Relaxed structures: F-43m GaSb(110) on Fd-3m ZnCr2O4(110)

2 cells of GaSb(110) on 1 of ZnCr2O4(110), with [001] along [1-10]; the film is strained by −3.5% and −4.6% in the plane and +2.6% along its normal. The learned potential PET-MAD placed the film on the substrate, for up to three pairs of terminations. DFT then relaxed up to 6 Å on each side of the interface, with the rest of the substrate held and the rest of the film rigid, and the same atoms of each slab alone.

The interface (28 Cr, 22 Ga, 56 O, 22 Sb and 14 Zn atoms), relaxed in r2SCAN+rVV10:
142
Lattice="5.899 0 0 0 8.2434 0 0 0 60.48" pbc="T T F"
O 0.013 5.864 7.828
O 0.001 2.295 8.229
Cr 0.004 4.18 8.262
Zn 0.002 7.149 9.246
O 1.529 0.111 9.561
O 4.374 0.111 9.559
Cr 1.342 1.935 9.636
Cr 4.558 1.937 9.632
O 1.392 3.936 9.601
O 4.508 3.94 9.596
Zn 2.95 4.939 9.851
O 2.952 1.991 10.742
Cr 2.953 8.187 10.826
O 5.898 2.176 11.003
Cr 0 4.127 11.091
O 0 6.064 11.128
O 2.95 6.27 11.146
Zn 0 0.934 12.536
Zn 2.949 3.043 12.46
O 1.359 4.211 12.5
O 4.539 4.211 12.499
Cr 1.462 6.216 12.483
Cr 4.438 6.215 12.484
O 1.643 8.156 12.467
O 4.256 8.156 12.467
O 0 6.109 13.811
O 2.95 6.256 13.811
Cr 2.95 0 13.951
Cr 0 4.122 13.951
O 2.95 1.987 14.091
O 0 2.135 14.091
O 1.615 0.074 15.426
O 4.284 0.074 15.426
Cr 1.475 2.061 15.426
Cr 4.424 2.061 15.426
O 1.334 4.048 15.426
O 4.565 4.048 15.426
Zn 2.95 5.152 15.426
Zn 0 7.213 15.426
O 2.95 1.987 16.76
O 0 2.135 16.76
Cr 2.95 0 16.901
Cr 0 4.122 16.901
O 0 6.109 17.041
O 2.95 6.256 17.041
Zn 0 1.03 18.375
Zn 2.95 3.091 18.375
O 1.334 4.196 18.375
O 4.565 4.196 18.375
Cr 1.475 6.183 18.375
Cr 4.424 6.183 18.375
O 1.615 8.17 18.375
O 4.284 8.17 18.375
O 0 6.109 19.71
O 2.95 6.256 19.71
Cr 2.95 0 19.85
Cr 0 4.122 19.85
O 2.95 1.987 19.991
O 0 2.135 19.991
O 1.615 0.074 21.325
O 4.284 0.074 21.325
Cr 1.475 2.061 21.325
Cr 4.424 2.061 21.325
O 1.334 4.048 21.325
O 4.565 4.048 21.325
Zn 2.95 5.152 21.325
Zn 0 7.213 21.325
O 2.95 1.987 22.659
O 0 2.135 22.659
Cr 2.95 0 22.8
Cr 0 4.122 22.8
O 0 6.109 22.94
O 2.95 6.256 22.94
Zn 5.893 1.002 24.272
Zn 2.954 3.081 24.273
O 1.343 4.192 24.258
O 4.558 4.196 24.257
Cr 1.476 6.191 24.268
Cr 4.421 6.191 24.266
O 1.615 8.169 24.256
O 4.277 8.168 24.259
O 5.897 6.097 25.568
O 2.948 6.265 25.635
Cr 5.896 4.132 25.698
Cr 2.944 0.017 25.786
O 5.88 2.162 25.898
O 2.964 2.028 25.955
O 4.338 0.143 27.086
O 1.538 0.161 27.09
Zn 5.878 7.298 27.115
Cr 1.437 2.038 27.175
O 1.315 4.085 27.171
O 4.589 4.071 27.166
Zn 2.972 5.158 27.219
Cr 4.444 2.009 27.258
Cr 0.001 4.35 28.549
O 0.036 2.321 28.602
O 0.005 6.227 28.729
Sb 2.876 0.707 29.67
Sb 2.743 4.659 29.943
Ga 1.269 6.838 29.994
Ga 1.099 2.441 30.27
Ga 3.96 0.733 32.112
Ga 4.033 4.91 32.233
Sb 5.617 6.966 32.163
Sb 5.505 2.787 32.35
Sb 2.628 0.679 34.403
Sb 2.602 4.868 34.438
Ga 1.02 6.91 34.432
Ga 1.114 2.759 34.483
Ga 4.006 0.726 36.656
Sb 5.553 2.786 36.656
Ga 4.006 4.848 36.656
Sb 5.553 6.908 36.656
Sb 2.603 0.725 38.873
Ga 1.057 2.787 38.873
Sb 2.603 4.847 38.873
Ga 1.057 6.909 38.873
Ga 4.006 0.726 41.089
Sb 5.553 2.786 41.089
Ga 4.006 4.848 41.089
Sb 5.553 6.908 41.089
Sb 2.603 0.725 43.306
Ga 1.057 2.787 43.306
Sb 2.603 4.847 43.306
Ga 1.057 6.909 43.306
Ga 4.006 0.726 45.523
Sb 5.553 2.786 45.523
Ga 4.006 4.848 45.523
Sb 5.553 6.908 45.523
Ga 1.073 2.791 47.71
Ga 1.073 6.913 47.71
Sb 2.628 0.73 47.768
Sb 2.628 4.852 47.768
Sb 5.543 2.798 49.899
Sb 5.543 6.92 49.899
Ga 3.97 0.738 50.076
Ga 3.97 4.86 50.076
Ga 1.537 2.788 51.667
Ga 1.537 6.91 51.667
Sb 2.846 0.727 52.492
Sb 2.846 4.849 52.492

The strained slab of F-43m GaSb(110) alone (22 Ga and 22 Sb atoms), relaxed in r2SCAN+rVV10:
44
Lattice="5.899 0 0 0 8.2434 0 0 0 35.84" pbc="T T F"
Sb 2.791 0.227 6.5
Sb 2.79 4.348 6.5
Ga 1.475 2.287 7.327
Ga 1.475 6.409 7.328
Ga 3.905 0.23 8.927
Ga 3.905 4.351 8.927
Sb 5.481 2.291 9.104
Sb 5.481 6.412 9.104
Sb 2.569 0.228 11.229
Sb 2.569 4.349 11.229
Ga 1.013 2.288 11.303
Ga 1.013 6.41 11.303
Ga 3.942 0.226 13.487
Sb 5.489 2.286 13.487
Ga 3.942 4.348 13.487
Sb 5.489 6.408 13.487
Sb 2.539 0.225 15.704
Ga 0.993 2.287 15.704
Sb 2.539 4.347 15.704
Ga 0.993 6.409 15.704
Ga 3.942 0.226 17.92
Sb 5.489 2.286 17.92
Ga 3.942 4.348 17.92
Sb 5.489 6.408 17.92
Sb 2.539 0.225 20.137
Ga 0.993 2.287 20.137
Sb 2.539 4.347 20.137
Ga 0.993 6.409 20.137
Ga 3.942 0.226 22.354
Sb 5.489 2.286 22.354
Ga 3.942 4.348 22.354
Sb 5.489 6.408 22.354
Ga 1.009 2.291 24.541
Ga 1.009 6.413 24.541
Sb 2.565 0.23 24.599
Sb 2.565 4.352 24.599
Sb 5.479 2.298 26.73
Sb 5.479 6.42 26.73
Ga 3.907 0.238 26.907
Ga 3.907 4.36 26.907
Ga 1.473 2.288 28.499
Ga 1.473 6.41 28.499
Sb 2.782 0.227 29.323
Sb 2.782 4.349 29.323
